Relaxed structures from a DFT study of the etch step (*Ge)(*GeH)(*Si)Si(OH) + H2O(g) → (*Ge)(*Si)Si(OH)2 + *GeH2 (H2O breaking the Si-Ge dimer bond) on Si0.5Ge0.5(100), with OH on each dimer's Si and H on its Ge, on alternate sides of the row

They can include metastable forms, forms that only their symmetry keeps from distorting, and reference structures, such as a clean host or a free molecule. Many lattices were held, and may come from another functional. Learned potentials proposed many of the starting structures, and made any amorphous part.

A slab (28 Ge, 24 H, 4 O and 28 Si atoms), relaxed in r2SCAN+rVV10 with the first 32 atoms held:
84
Lattice="11.0667 0 0 0 11.0667 0 0 0 25" pbc="T T F"
H 3.598 0.842 6.015
H 9.121 0.841 6.005
H 4.704 1.916 6.021
H 10.257 1.954 6.036
H 0.807 3.582 6.037
H 6.372 3.599 6.016
H 1.93 4.685 6.029
H 7.483 4.721 6.046
H 9.133 6.326 6.044
H 3.584 6.371 6
H 4.724 7.489 6.036
H 10.237 7.505 6.044
H 0.831 9.102 6.049
H 6.342 9.119 6.042
H 1.928 10.234 6.016
H 7.467 10.225 6.018
Ge 2.767 0 6.959
Ge 8.3 0 6.959
Si 0 2.767 6.959
Ge 5.533 2.767 6.959
Ge 2.767 5.533 6.959
Si 8.3 5.533 6.959
Si 0 8.3 6.959
Si 5.533 8.3 6.959
Si 1.383 1.383 8.343
Ge 6.917 1.383 8.343
Si 4.15 4.15 8.343
Ge 9.683 4.15 8.343
Si 1.383 6.917 8.343
Si 6.917 6.917 8.343
Ge 4.15 9.683 8.343
Ge 9.683 9.683 8.343
Si 2.721 2.81 9.674
Si 0.05 5.517 9.705
Ge 5.54 5.528 9.726
Ge 2.755 8.277 9.746
Si 8.254 8.303 9.69
Si 5.545 11.053 9.719
Ge 0.002 0.042 9.766
Ge 8.334 2.738 9.793
Ge 4.113 1.391 10.998
Ge 9.663 6.904 10.996
Si 1.362 4.129 11.132
Si 6.938 4.16 11.075
Si 1.4 9.699 11.069
Si 9.719 1.395 11.234
Ge 4.166 6.914 11.223
Ge 6.904 9.671 11.17
Ge 5.531 2.78 12.39
Si 8.283 5.539 12.373
Ge 11.049 8.33 12.386
Si 2.771 11.051 12.372
Si 0.038 2.764 12.576
Ge 2.726 5.491 12.614
Si 5.539 8.305 12.641
Ge 8.338 11.062 12.642
Si 1.449 1.288 13.82
Si 6.985 6.843 13.844
Si 4.086 9.76 13.847
Ge 9.636 4.222 13.869
Ge 1.294 6.98 13.939
Si 9.765 9.616 13.936
Ge 6.832 1.433 13.951
Ge 4.208 4.085 13.973
Si 5.003 0.428 15.128
Si 6.043 5.099 15.133
Ge 8.799 7.771 15.132
Ge 2.257 8.886 15.133
Si 0.487 10.61 15.091
Ge 3.257 2.164 15.151
Ge 7.762 3.334 15.174
Si 10.537 6.026 15.153
H 2.815 2.49 16.601
H 8.166 2.991 16.622
H 8.362 8.128 16.576
H 2.657 8.539 16.588
O 5.374 10.935 16.646
O 0.014 11.059 16.618
O 10.888 5.485 16.681
O 5.571 5.552 16.658
H 0.59 0.613 17.077
H 6.129 6.197 17.105
H 5.914 0.444 17.197
H 0.348 6.067 17.236

A slab (28 Ge, 26 H, 5 O and 28 Si atoms), relaxed in r2SCAN+rVV10 with the first 32 atoms held:
87
Lattice="11.0667 0 0 0 11.0667 0 0 0 25" pbc="T T F"
H 3.598 0.842 6.015
H 9.121 0.841 6.005
H 4.704 1.916 6.021
H 10.257 1.954 6.036
H 0.807 3.582 6.037
H 6.372 3.599 6.016
H 1.93 4.685 6.029
H 7.483 4.721 6.046
H 9.133 6.326 6.044
H 3.584 6.371 6
H 4.724 7.489 6.036
H 10.237 7.505 6.044
H 0.831 9.102 6.049
H 6.342 9.119 6.042
H 1.928 10.234 6.016
H 7.467 10.225 6.018
Ge 2.767 0 6.959
Ge 8.3 0 6.959
Si 0 2.767 6.959
Ge 5.533 2.767 6.959
Ge 2.767 5.533 6.959
Si 8.3 5.533 6.959
Si 0 8.3 6.959
Si 5.533 8.3 6.959
Si 1.383 1.383 8.343
Ge 6.917 1.383 8.343
Si 4.15 4.15 8.343
Ge 9.683 4.15 8.343
Si 1.383 6.917 8.343
Si 6.917 6.917 8.343
Ge 4.15 9.683 8.343
Ge 9.683 9.683 8.343
Si 2.717 2.809 9.674
Si 0.05 5.516 9.706
Ge 5.544 5.527 9.726
Ge 2.757 8.276 9.744
Si 8.255 8.299 9.691
Si 5.546 11.05 9.72
Ge 0.001 0.047 9.764
Ge 8.335 2.741 9.793
Ge 4.111 1.392 10.992
Ge 9.661 6.898 11.002
Si 1.357 4.126 11.136
Si 6.945 4.164 11.08
Si 1.403 9.705 11.061
Si 9.721 1.403 11.236
Ge 4.169 6.913 11.221
Ge 6.907 9.667 11.171
Ge 5.527 2.783 12.378
Si 8.291 5.532 12.395
Ge 11.046 8.342 12.369
Si 2.772 11.052 12.371
Ge 8.338 0.002 12.633
Si 0.031 2.769 12.595
Ge 2.73 5.485 12.607
Si 5.545 8.296 12.642
Si 1.454 1.29 13.824
Si 4.091 9.758 13.841
Ge 6.83 1.442 13.933
Ge 9.633 4.221 13.922
Si 6.985 6.834 13.86
Ge 1.291 6.984 13.908
Si 9.766 9.624 13.924
Ge 4.219 4.091 13.972
Si 5.014 0.424 15.118
Ge 3.268 2.162 15.148
Ge 8.793 7.793 15.127
Ge 2.256 8.882 15.115
Si 0.485 10.61 15.088
Ge 7.756 3.305 15.217
Si 6.062 5.084 15.165
Si 10.542 6.071 15.155
H 2.828 2.486 16.601
H 8.135 2.835 16.624
H 8.378 8.177 16.566
H 2.656 8.513 16.572
O 5.387 10.927 16.634
O 0.012 11.043 16.619
O 5.669 5.558 16.715
O 10.986 5.693 16.726
H 4.929 6.17 16.779
H 0.724 6.122 17.031
H 0.595 0.574 17.096
H 5.952 0.421 17.175
O 8.361 5.254 17.591
H 9.232 5.66 17.69
H 7.701 5.936 17.751

A slab (28 Ge, 26 H, 5 O and 28 Si atoms), relaxed in r2SCAN+rVV10 with the first 32 atoms held:
87
Lattice="11.0667 0 0 0 11.0667 0 0 0 25" pbc="T T F"
H 3.598 0.842 6.015
H 9.121 0.841 6.005
H 4.704 1.916 6.021
H 10.257 1.954 6.036
H 0.807 3.582 6.037
H 6.372 3.599 6.016
H 1.93 4.685 6.029
H 7.483 4.721 6.046
H 9.133 6.326 6.044
H 3.584 6.371 6
H 4.724 7.489 6.036
H 10.237 7.505 6.044
H 0.831 9.102 6.049
H 6.342 9.119 6.042
H 1.928 10.234 6.016
H 7.467 10.225 6.018
Ge 2.767 0 6.959
Ge 8.3 0 6.959
Si 0 2.767 6.959
Ge 5.533 2.767 6.959
Ge 2.767 5.533 6.959
Si 8.3 5.533 6.959
Si 0 8.3 6.959
Si 5.533 8.3 6.959
Si 1.383 1.383 8.343
Ge 6.917 1.383 8.343
Si 4.15 4.15 8.343
Ge 9.683 4.15 8.343
Si 1.383 6.917 8.343
Si 6.917 6.917 8.343
Ge 4.15 9.683 8.343
Ge 9.683 9.683 8.343
Si 5.541 -0.001 9.72
Si 2.744 2.8 9.673
Si 0.036 5.522 9.706
Ge 5.533 5.534 9.731
Ge 2.752 8.28 9.744
Si 8.264 8.281 9.687
Ge 11.064 0.047 9.765
Ge 8.334 2.739 9.797
Ge 4.148 1.418 11.043
Ge 9.637 6.874 11.041
Si 1.369 4.127 11.086
Si 6.934 4.165 11.076
Si 1.395 9.704 11.064
Ge 6.911 9.666 11.123
Si 9.717 1.398 11.241
Ge 4.157 6.921 11.226
Si 2.764 0.002 12.365
Si 8.229 5.511 12.441
Ge 11.036 8.334 12.38
Si 0.064 2.788 12.542
Ge 5.567 2.834 12.466
Ge 2.698 5.48 12.582
Si 5.549 8.337 12.605
Ge 8.316 11.034 12.609
Si 1.447 1.305 13.817
Si 4.094 9.781 13.819
Ge 9.674 4.216 13.871
Si 6.95 6.894 13.865
Ge 1.283 6.976 13.917
Si 9.76 9.624 13.931
Ge 6.857 1.402 13.969
Ge 4.167 4.13 13.986
Si 4.995 0.435 15.135
Ge 8.797 7.789 15.143
Ge 2.251 8.891 15.081
Si 0.497 10.61 15.077
Ge 3.252 2.179 15.153
Ge 8.585 2.532 15.249
Si 10.537 6.039 15.16
H 9.676 1.448 15.333
Si 5.548 5.607 15.267
H 4.461 7.473 16.014
O 6.385 4.575 16.24
O 4.698 6.579 16.286
H 2.639 8.566 16.549
H 2.806 2.481 16.608
H 8.38 8.149 16.588
O 5.327 10.906 16.649
H 8.288 2.913 16.698
O 10.895 5.505 16.69
O 0.131 10.954 16.66
H 6.937 4.97 16.923
H 0.661 0.572 17.08
H 5.808 0.419 17.248
H 0.418 6.057 17.214

A slab (28 Ge, 26 H, 5 O and 28 Si atoms), relaxed in r2SCAN+rVV10 with the first 32 atoms held:
87
Lattice="11.0667 0 0 0 11.0667 0 0 0 25" pbc="T T F"
H 3.598 0.842 6.015
H 9.121 0.841 6.005
H 4.704 1.916 6.021
H 10.257 1.954 6.036
H 0.807 3.582 6.037
H 6.372 3.599 6.016
H 1.93 4.685 6.029
H 7.483 4.721 6.046
H 9.133 6.326 6.044
H 3.584 6.371 6
H 4.724 7.489 6.036
H 10.237 7.505 6.044
H 0.831 9.102 6.049
H 6.342 9.119 6.042
H 1.928 10.234 6.016
H 7.467 10.225 6.018
Ge 2.767 0 6.959
Ge 8.3 0 6.959
Si 0 2.767 6.959
Ge 5.533 2.767 6.959
Ge 2.767 5.533 6.959
Si 8.3 5.533 6.959
Si 0 8.3 6.959
Si 5.533 8.3 6.959
Si 1.383 1.383 8.343
Ge 6.917 1.383 8.343
Si 4.15 4.15 8.343
Ge 9.683 4.15 8.343
Si 1.383 6.917 8.343
Si 6.917 6.917 8.343
Ge 4.15 9.683 8.343
Ge 9.683 9.683 8.343
Si 2.72 2.812 9.676
Si 0.051 5.515 9.705
Ge 5.536 5.529 9.726
Ge 2.756 8.278 9.746
Si 8.256 8.302 9.69
Si 5.544 11.052 9.72
Ge 0.006 0.039 9.767
Ge 8.337 2.74 9.792
Ge 4.112 1.392 10.998
Ge 9.665 6.902 10.997
Si 1.366 4.133 11.136
Si 6.94 4.163 11.07
Si 1.4 9.695 11.075
Si 9.726 1.398 11.231
Ge 4.16 6.913 11.226
Ge 6.903 9.668 11.169
Ge 5.54 2.78 12.383
Si 8.278 5.543 12.372
Ge 11.064 8.309 12.391
Si 2.767 11.056 12.377
Si 0.036 2.771 12.579
Ge 2.721 5.496 12.629
Si 5.538 8.3 12.641
Ge 8.346 11.061 12.629
Si 1.456 1.306 13.834
Si 4.083 9.758 13.843
Ge 6.845 1.43 13.943
Ge 9.642 4.24 13.863
Si 6.988 6.848 13.855
Si 9.769 9.609 13.916
Ge 4.233 4.101 13.966
Ge 1.279 6.963 13.981
Si 5.023 0.414 15.116
Ge 3.3 2.164 15.131
Ge 8.8 7.785 15.141
Ge 2.257 8.883 15.143
Si 0.49 10.616 15.069
Ge 7.787 3.323 15.168
Si 6.083 5.084 15.15
Si 10.51 6.027 15.209
O 0.079 0.144 16.587
H 2.935 2.481 16.611
H 8.188 2.98 16.616
H 8.355 8.179 16.569
H 2.662 8.566 16.603
O 5.377 10.914 16.636
O 5.778 5.461 16.736
O 10.793 5.598 16.761
H 10.987 2.051 16.935
H 10.884 4.634 16.932
H 5.321 6.289 16.915
H 1.197 2.874 17.042
O 0.235 2.959 17.074
H 10.76 10.577 17.202
H 5.773 0.472 17.251

A slab (28 Ge, 26 H, 5 O and 28 Si atoms), relaxed in r2SCAN+rVV10 with the first 32 atoms held:
87
Lattice="11.0667 0 0 0 11.0667 0 0 0 25" pbc="T T F"
H 3.598 0.842 6.015
H 9.121 0.841 6.005
H 4.704 1.916 6.021
H 10.257 1.954 6.036
H 0.807 3.582 6.037
H 6.372 3.599 6.016
H 1.93 4.685 6.029
H 7.483 4.721 6.046
H 9.133 6.326 6.044
H 3.584 6.371 6
H 4.724 7.489 6.036
H 10.237 7.505 6.044
H 0.831 9.102 6.049
H 6.342 9.119 6.042
H 1.928 10.234 6.016
H 7.467 10.225 6.018
Ge 2.767 0 6.959
Ge 8.3 0 6.959
Si 0 2.767 6.959
Ge 5.533 2.767 6.959
Ge 2.767 5.533 6.959
Si 8.3 5.533 6.959
Si 0 8.3 6.959
Si 5.533 8.3 6.959
Si 1.383 1.383 8.343
Ge 6.917 1.383 8.343
Si 4.15 4.15 8.343
Ge 9.683 4.15 8.343
Si 1.383 6.917 8.343
Si 6.917 6.917 8.343
Ge 4.15 9.683 8.343
Ge 9.683 9.683 8.343
Si 2.719 2.811 9.674
Si 0.048 5.517 9.706
Ge 5.543 5.524 9.727
Ge 2.76 8.274 9.744
Si 8.256 8.302 9.691
Si 5.545 11.051 9.72
Ge 0 0.042 9.764
Ge 8.333 2.741 9.794
Ge 4.112 1.391 10.995
Ge 9.658 6.899 11.002
Si 1.358 4.128 11.132
Si 6.94 4.159 11.083
Si 1.4 9.696 11.06
Si 9.716 1.395 11.233
Ge 4.17 6.911 11.224
Ge 6.905 9.668 11.171
Ge 5.533 2.772 12.392
Si 8.276 5.543 12.39
Ge 11.057 8.323 12.378
Si 2.764 11.052 12.363
Si 0.028 2.765 12.578
Ge 2.729 5.485 12.609
Si 5.545 8.299 12.644
Ge 8.338 11.06 12.643
Si 1.439 1.283 13.815
Si 4.077 9.753 13.829
Ge 9.632 4.225 13.884
Si 6.974 6.838 13.875
Ge 1.298 6.972 13.937
Si 9.776 9.614 13.923
Ge 6.837 1.432 13.964
Ge 4.223 4.094 13.967
Si 4.978 0.432 15.099
Ge 3.246 2.175 15.132
Ge 8.813 7.775 15.121
Ge 2.261 8.877 15.132
Si 0.49 10.6 15.09
Ge 7.754 3.336 15.196
Si 6.036 5.102 15.187
Si 10.537 6.046 15.168
H 2.817 2.482 16.593
H 8.171 2.973 16.635
H 8.47 8.158 16.585
H 2.674 8.54 16.585
O 5.299 10.901 16.635
O 11.064 11.038 16.614
O 5.636 5.522 16.716
O 10.834 5.717 16.763
H 5.54 6.482 16.911
H 0.552 5.202 16.971
H 5.396 9.04 17.035
H 0.637 0.441 17.157
H 6.707 8.275 17.228
H 5.692 0.447 17.266
O 5.748 8.161 17.258

A slab (28 Ge, 26 H, 5 O and 28 Si atoms), relaxed in r2SCAN+rVV10 with the first 32 atoms held:
87
Lattice="11.0667 0 0 0 11.0667 0 0 0 25" pbc="T T F"
H 3.598 0.842 6.015
H 9.121 0.841 6.005
H 4.704 1.916 6.021
H 10.257 1.954 6.036
H 0.807 3.582 6.037
H 6.372 3.599 6.016
H 1.93 4.685 6.029
H 7.483 4.721 6.046
H 9.133 6.326 6.044
H 3.584 6.371 6
H 4.724 7.489 6.036
H 10.237 7.505 6.044
H 0.831 9.102 6.049
H 6.342 9.119 6.042
H 1.928 10.234 6.016
H 7.467 10.225 6.018
Ge 2.767 0 6.959
Ge 8.3 0 6.959
Si 0 2.767 6.959
Ge 5.533 2.767 6.959
Ge 2.767 5.533 6.959
Si 8.3 5.533 6.959
Si 0 8.3 6.959
Si 5.533 8.3 6.959
Si 1.383 1.383 8.343
Ge 6.917 1.383 8.343
Si 4.15 4.15 8.343
Ge 9.683 4.15 8.343
Si 1.383 6.917 8.343
Si 6.917 6.917 8.343
Ge 4.15 9.683 8.343
Ge 9.683 9.683 8.343
Si 2.721 2.812 9.674
Si 0.054 5.516 9.707
Ge 5.534 5.53 9.729
Ge 2.752 8.277 9.746
Si 8.258 8.3 9.689
Si 5.546 11.053 9.72
Ge 0.004 0.038 9.767
Ge 8.333 2.74 9.792
Ge 4.111 1.394 10.997
Ge 9.67 6.904 10.998
Si 1.37 4.131 11.137
Si 6.937 4.163 11.073
Si 1.398 9.693 11.076
Si 9.723 1.399 11.228
Ge 4.153 6.912 11.228
Ge 6.904 9.665 11.167
Ge 5.526 2.789 12.391
Si 8.287 5.538 12.367
Ge 11.057 8.317 12.403
Si 2.77 11.051 12.369
Si 0.043 2.765 12.573
Ge 2.723 5.491 12.641
Si 5.533 8.3 12.634
Ge 8.347 11.056 12.626
Si 1.455 1.29 13.82
Si 6.987 6.846 13.833
Si 4.083 9.757 13.84
Ge 6.832 1.419 13.926
Ge 9.667 4.248 13.863
Si 9.766 9.618 13.933
Ge 4.219 4.092 14.003
Ge 1.288 6.973 13.986
Si 5.013 0.417 15.119
Ge 7.81 3.296 15.134
Si 6.119 5.066 15.126
Ge 8.777 7.791 15.129
Ge 2.262 8.892 15.148
Si 0.485 10.615 15.093
Ge 3.269 2.153 15.155
Si 10.515 6.057 15.208
O 11.065 0.009 16.612
H 2.828 2.468 16.608
H 8.182 2.939 16.59
H 8.322 8.163 16.558
H 2.681 8.565 16.602
O 5.393 10.912 16.631
O 5.939 5.468 16.751
O 10.855 5.659 16.762
H 5.302 6.161 16.956
H 0.624 0.535 17.12
H 5.979 0.389 17.165
H 10.051 5.588 17.324
H 7.619 5.557 17.689
O 8.471 5.442 18.147
H 8.411 4.564 18.536

A slab (28 Ge, 26 H, 5 O and 28 Si atoms), relaxed in r2SCAN+rVV10 with the first 32 atoms held:
87
Lattice="11.0667 0 0 0 11.0667 0 0 0 25" pbc="T T F"
H 3.598 0.842 6.015
H 9.121 0.841 6.005
H 4.704 1.916 6.021
H 10.257 1.954 6.036
H 0.807 3.582 6.037
H 6.372 3.599 6.016
H 1.93 4.685 6.029
H 7.483 4.721 6.046
H 9.133 6.326 6.044
H 3.584 6.371 6
H 4.724 7.489 6.036
H 10.237 7.505 6.044
H 0.831 9.102 6.049
H 6.342 9.119 6.042
H 1.928 10.234 6.016
H 7.467 10.225 6.018
Ge 2.767 0 6.959
Ge 8.3 0 6.959
Si 0 2.767 6.959
Ge 5.533 2.767 6.959
Ge 2.767 5.533 6.959
Si 8.3 5.533 6.959
Si 0 8.3 6.959
Si 5.533 8.3 6.959
Si 1.383 1.383 8.343
Ge 6.917 1.383 8.343
Si 4.15 4.15 8.343
Ge 9.683 4.15 8.343
Si 1.383 6.917 8.343
Si 6.917 6.917 8.343
Ge 4.15 9.683 8.343
Ge 9.683 9.683 8.343
Si 2.716 2.81 9.673
Si 0.05 5.516 9.706
Ge 5.543 5.528 9.728
Ge 2.756 8.277 9.745
Si 8.254 8.299 9.691
Si 5.546 11.05 9.719
Ge 0 0.048 9.765
Ge 8.333 2.742 9.794
Ge 4.109 1.391 10.99
Ge 9.659 6.897 11
Si 1.356 4.125 11.136
Si 6.943 4.165 11.082
Si 1.401 9.704 11.063
Si 9.718 1.403 11.237
Ge 4.167 6.915 11.223
Ge 6.906 9.667 11.171
Ge 5.521 2.785 12.377
Si 8.292 5.532 12.397
Ge 11.042 8.34 12.371
Si 2.771 11.051 12.371
Ge 8.335 0 12.634
Si 0.028 2.771 12.595
Ge 2.726 5.487 12.607
Si 5.543 8.298 12.644
Si 1.448 1.287 13.821
Si 4.088 9.757 13.844
Ge 6.823 1.44 13.929
Ge 9.635 4.225 13.927
Si 6.985 6.836 13.86
Ge 1.283 6.98 13.912
Si 9.76 9.619 13.927
Ge 4.21 4.089 13.974
Si 5.011 0.426 15.118
Ge 3.26 2.158 15.147
Ge 8.789 7.79 15.14
Ge 2.251 8.878 15.116
Si 0.481 10.607 15.087
Ge 7.755 3.299 15.21
Si 6.06 5.079 15.154
Si 10.54 6.073 15.176
H 2.819 2.486 16.6
H 8.121 2.834 16.622
H 8.367 8.18 16.575
H 2.653 8.513 16.572
O 5.396 10.945 16.639
O 0.007 11.047 16.616
O 5.686 5.555 16.714
O 10.988 5.744 16.751
H 5.027 6.255 16.779
H 0.852 5.88 16.948
H 0.591 0.582 17.089
H 5.971 0.445 17.163
O 8.367 5.255 17.551
H 7.57 5.785 17.675
H 9.129 5.801 17.777

A slab (28 Ge, 26 H, 5 O and 28 Si atoms), relaxed in r2SCAN+rVV10 with the first 32 atoms held:
87
Lattice="11.0667 0 0 0 11.0667 0 0 0 25" pbc="T T F"
H 3.598 0.842 6.015
H 9.121 0.841 6.005
H 4.704 1.916 6.021
H 10.257 1.954 6.036
H 0.807 3.582 6.037
H 6.372 3.599 6.016
H 1.93 4.685 6.029
H 7.483 4.721 6.046
H 9.133 6.326 6.044
H 3.584 6.371 6
H 4.724 7.489 6.036
H 10.237 7.505 6.044
H 0.831 9.102 6.049
H 6.342 9.119 6.042
H 1.928 10.234 6.016
H 7.467 10.225 6.018
Ge 2.767 0 6.959
Ge 8.3 0 6.959
Si 0 2.767 6.959
Ge 5.533 2.767 6.959
Ge 2.767 5.533 6.959
Si 8.3 5.533 6.959
Si 0 8.3 6.959
Si 5.533 8.3 6.959
Si 1.383 1.383 8.343
Ge 6.917 1.383 8.343
Si 4.15 4.15 8.343
Ge 9.683 4.15 8.343
Si 1.383 6.917 8.343
Si 6.917 6.917 8.343
Ge 4.15 9.683 8.343
Ge 9.683 9.683 8.343
Si 2.741 2.804 9.673
Si 0.04 5.52 9.707
Ge 5.529 5.536 9.73
Ge 2.752 8.279 9.746
Si 8.265 8.28 9.688
Si 5.54 11.066 9.718
Ge -0.001 0.044 9.764
Ge 8.334 2.74 9.794
Ge 4.139 1.414 11.035
Ge 9.645 6.877 11.038
Si 1.378 4.135 11.098
Si 6.933 4.164 11.071
Si 1.397 9.703 11.067
Ge 6.902 9.66 11.121
Si 9.719 1.399 11.234
Ge 4.154 6.918 11.231
Si 2.76 0.006 12.369
Ge 5.562 2.826 12.449
Si 8.233 5.512 12.43
Ge 11.049 8.326 12.386
Si 0.073 2.779 12.539
Ge 2.715 5.475 12.611
Si 5.539 8.334 12.609
Ge 8.326 11.023 12.591
Si 1.449 1.308 13.83
Si 4.077 9.772 13.821
Ge 6.832 1.366 13.932
Ge 9.69 4.223 13.854
Si 6.962 6.896 13.854
Ge 1.287 6.973 13.946
Si 9.769 9.63 13.92
Ge 4.201 4.111 14.008
Si 4.992 0.417 15.139
Ge 8.79 7.808 15.133
Ge 2.251 8.895 15.105
Si 0.504 10.604 15.084
Ge 3.255 2.169 15.173
Ge 8.481 2.604 15.214
Si 10.515 6.052 15.172
Si 5.515 5.689 15.27
H 9.534 1.56 15.641
O 4.525 6.874 15.855
H 6.756 4.259 16.549
H 2.82 2.486 16.622
H 8.005 3.155 16.577
O 6.192 5.041 16.616
H 3.952 6.625 16.589
H 8.372 8.167 16.579
H 2.598 8.636 16.594
O 10.841 5.511 16.706
O 0.252 10.921 16.694
O 5.452 11.006 16.658
H 10.678 0.546 16.896
H 5.079 10.175 16.971
H 10.839 6.167 17.409

A slab (28 Ge, 26 H, 5 O and 28 Si atoms), relaxed in r2SCAN+rVV10 with the first 32 atoms held:
87
Lattice="11.0667 0 0 0 11.0667 0 0 0 25" pbc="T T F"
H 3.598 0.842 6.015
H 9.121 0.841 6.005
H 4.704 1.916 6.021
H 10.257 1.954 6.036
H 0.807 3.582 6.037
H 6.372 3.599 6.016
H 1.93 4.685 6.029
H 7.483 4.721 6.046
H 9.133 6.326 6.044
H 3.584 6.371 6
H 4.724 7.489 6.036
H 10.237 7.505 6.044
H 0.831 9.102 6.049
H 6.342 9.119 6.042
H 1.928 10.234 6.016
H 7.467 10.225 6.018
Ge 2.767 0 6.959
Ge 8.3 0 6.959
Si 0 2.767 6.959
Ge 5.533 2.767 6.959
Ge 2.767 5.533 6.959
Si 8.3 5.533 6.959
Si 0 8.3 6.959
Si 5.533 8.3 6.959
Si 1.383 1.383 8.343
Ge 6.917 1.383 8.343
Si 4.15 4.15 8.343
Ge 9.683 4.15 8.343
Si 1.383 6.917 8.343
Si 6.917 6.917 8.343
Ge 4.15 9.683 8.343
Ge 9.683 9.683 8.343
Si 2.742 2.803 9.673
Si 0.04 5.52 9.707
Ge 5.531 5.534 9.73
Ge 2.752 8.279 9.746
Si 8.266 8.28 9.687
Si 5.541 11.066 9.718
Ge -0.001 0.044 9.764
Ge 8.333 2.739 9.794
Ge 4.141 1.415 11.036
Ge 9.645 6.877 11.038
Si 1.378 4.133 11.094
Si 6.932 4.161 11.074
Si 1.397 9.702 11.067
Ge 6.905 9.661 11.12
Si 9.719 1.398 11.234
Ge 4.156 6.918 11.23
Si 8.238 5.506 12.43
Ge 11.05 8.324 12.388
Si 2.767 11.066 12.367
Si 0.07 2.782 12.537
Ge 5.566 2.821 12.457
Ge 2.711 5.476 12.606
Si 5.544 8.334 12.606
Ge 8.322 11.027 12.596
Si 1.449 1.305 13.816
Si 6.965 6.892 13.848
Si 4.082 9.768 13.824
Ge 6.838 1.366 13.95
Ge 9.684 4.212 13.861
Ge 1.287 6.971 13.946
Si 9.765 9.627 13.92
Ge 4.202 4.121 14.006
Si 4.976 0.422 15.147
Ge 8.791 7.802 15.132
Ge 2.25 8.896 15.098
Si 0.496 10.608 15.069
Ge 3.253 2.175 15.161
Ge 8.498 2.587 15.233
Si 10.516 6.046 15.17
Si 5.519 5.695 15.272
H 9.54 1.561 15.698
O 4.542 6.891 15.856
H 6.765 4.268 16.544
H 2.809 2.47 16.617
H 7.985 3.181 16.563
O 6.191 5.043 16.617
H 3.974 6.657 16.598
H 8.368 8.162 16.578
H 2.589 8.637 16.588
O 0.078 10.974 16.637
O 10.846 5.524 16.711
O 5.295 11.05 16.714
H 5.488 10.119 16.864
H 0.693 0.466 17.123
H 10.767 6.172 17.416

A slab (28 Ge, 26 H, 5 O and 28 Si atoms), relaxed in r2SCAN+rVV10 with the first 32 atoms held:
87
Lattice="11.0667 0 0 0 11.0667 0 0 0 25" pbc="T T F"
H 3.598 0.842 6.015
H 9.121 0.841 6.005
H 4.704 1.916 6.021
H 10.257 1.954 6.036
H 0.807 3.582 6.037
H 6.372 3.599 6.016
H 1.93 4.685 6.029
H 7.483 4.721 6.046
H 9.133 6.326 6.044
H 3.584 6.371 6
H 4.724 7.489 6.036
H 10.237 7.505 6.044
H 0.831 9.102 6.049
H 6.342 9.119 6.042
H 1.928 10.234 6.016
H 7.467 10.225 6.018
Ge 2.767 0 6.959
Ge 8.3 0 6.959
Si 0 2.767 6.959
Ge 5.533 2.767 6.959
Ge 2.767 5.533 6.959
Si 8.3 5.533 6.959
Si 0 8.3 6.959
Si 5.533 8.3 6.959
Si 1.383 1.383 8.343
Ge 6.917 1.383 8.343
Si 4.15 4.15 8.343
Ge 9.683 4.15 8.343
Si 1.383 6.917 8.343
Si 6.917 6.917 8.343
Ge 4.15 9.683 8.343
Ge 9.683 9.683 8.343
Si 2.742 2.803 9.673
Si 0.037 5.523 9.706
Ge 5.529 5.537 9.729
Ge 2.752 8.279 9.746
Si 8.264 8.282 9.688
Si 5.541 11.064 9.719
Ge 0 0.043 9.764
Ge 8.334 2.739 9.794
Ge 4.14 1.412 11.036
Ge 9.642 6.88 11.039
Si 1.376 4.135 11.091
Si 6.933 4.165 11.07
Si 1.396 9.701 11.069
Ge 6.903 9.66 11.126
Si 9.719 1.396 11.234
Ge 4.156 6.919 11.231
Ge 5.565 2.824 12.448
Si 8.229 5.514 12.429
Ge 11.047 8.326 12.39
Si 2.767 11.063 12.37
Si 0.071 2.781 12.533
Ge 2.705 5.481 12.601
Si 5.546 8.329 12.615
Ge 8.326 11.024 12.599
Si 1.445 1.302 13.816
Ge 9.684 4.219 13.844
Si 4.079 9.763 13.829
Ge 6.841 1.376 13.939
Si 6.956 6.882 13.868
Ge 1.291 6.977 13.945
Si 9.759 9.619 13.929
Ge 4.188 4.111 13.988
Si 4.989 0.416 15.132
Ge 8.795 7.786 15.144
Ge 2.245 8.897 15.108
Si 0.49 10.609 15.071
Ge 3.254 2.169 15.155
Ge 8.503 2.6 15.222
Si 10.53 6.032 15.162
Si 5.483 5.669 15.271
H 9.543 1.573 15.688
O 4.338 6.7 15.857
H 6.983 4.49 16.518
H 4.627 7.336 16.522
H 2.814 2.476 16.611
H 7.991 3.189 16.557
O 6.211 5.065 16.612
H 8.378 8.15 16.588
H 2.588 8.639 16.596
O 5.342 10.886 16.643
O 0.079 10.992 16.638
O 10.857 5.457 16.682
H 0.654 0.557 17.082
H 5.825 0.4 17.239
H 0.219 6.062 17.295
